Relaxed structures from a DFT study of one Co atom on free-standing monolayer h-BN with a single B vacancy

They can include metastable forms and reference structures, such as a clean host or a free molecule. Learned potentials proposed many of the starting structures, and made any amorphous part.

A slab (B35CoN36, net moment 2 μB), relaxed in r2SCAN+rVV10:
72
Lattice="14.9964 0 0 -7.4982 12.9873 0 0 0 14" pbc="T T F"
B 7.496 0.001 6.318
N 7.496 1.444 6.337
B 7.496 4.329 6.347
N -2.503 5.775 6.318
N -0.002 5.776 6.323
N 2.499 5.775 6.318
N 4.998 5.772 6.337
N 9.995 5.772 6.336
B -1.252 6.495 6.296
B 1.248 6.495 6.296
B 3.748 6.493 6.318
B 11.244 6.493 6.318
N -3.75 7.935 6.318
N -1.251 7.937 6.264
N 1.248 7.937 6.263
N 3.746 7.935 6.317
B -2.501 8.657 6.297
B -0.002 8.658 6.259
B 2.497 8.657 6.296
N -2.499 10.1 6.323
N -0.002 10.101 6.263
N 2.495 10.1 6.321
B -1.25 10.823 6.296
B 1.247 10.823 6.296
N -1.249 12.266 6.318
N 1.245 12.266 6.317
B 5.005 0.001 6.403
B 9.988 0.001 6.401
N 4.997 1.444 6.419
N 9.995 1.444 6.417
B 6.246 2.165 6.363
B 8.746 2.165 6.362
N 3.748 3.608 6.418
N 6.247 3.608 6.355
N 8.746 3.608 6.355
N 11.244 3.608 6.417
B -0.002 4.338 6.438
B 2.502 4.335 6.403
B 4.997 4.329 6.363
B 9.995 4.329 6.362
B 12.491 4.335 6.402
N 7.496 5.772 6.355
B 6.247 6.494 6.362
B 8.745 6.494 6.363
N 6.247 7.936 6.417
N 8.746 7.936 6.418
B 4.994 8.651 6.401
B 9.999 8.651 6.403
B -3.744 10.819 6.439
B 3.74 10.819 6.437
B 3.747 2.165 6.497
B 11.245 2.165 6.496
N -1.257 3.625 6.493
N 1.254 3.625 6.493
B 7.496 8.658 6.496
N -4.989 10.088 6.493
N 4.985 10.088 6.491
N -3.733 12.262 6.494
N 3.73 12.262 6.491
N 2.504 1.447 6.673
N 12.489 1.447 6.671
B -1.264 2.197 6.717
B 1.261 2.197 6.717
N 7.496 10.094 6.672
B -6.229 10.796 6.717
B 6.225 10.796 6.716
B -4.966 12.982 6.718
B 4.962 12.982 6.716
N -0.002 1.583 6.994
N -6.129 12.196 6.995
N 6.125 12.196 6.993
Co 14.994 0 7.741
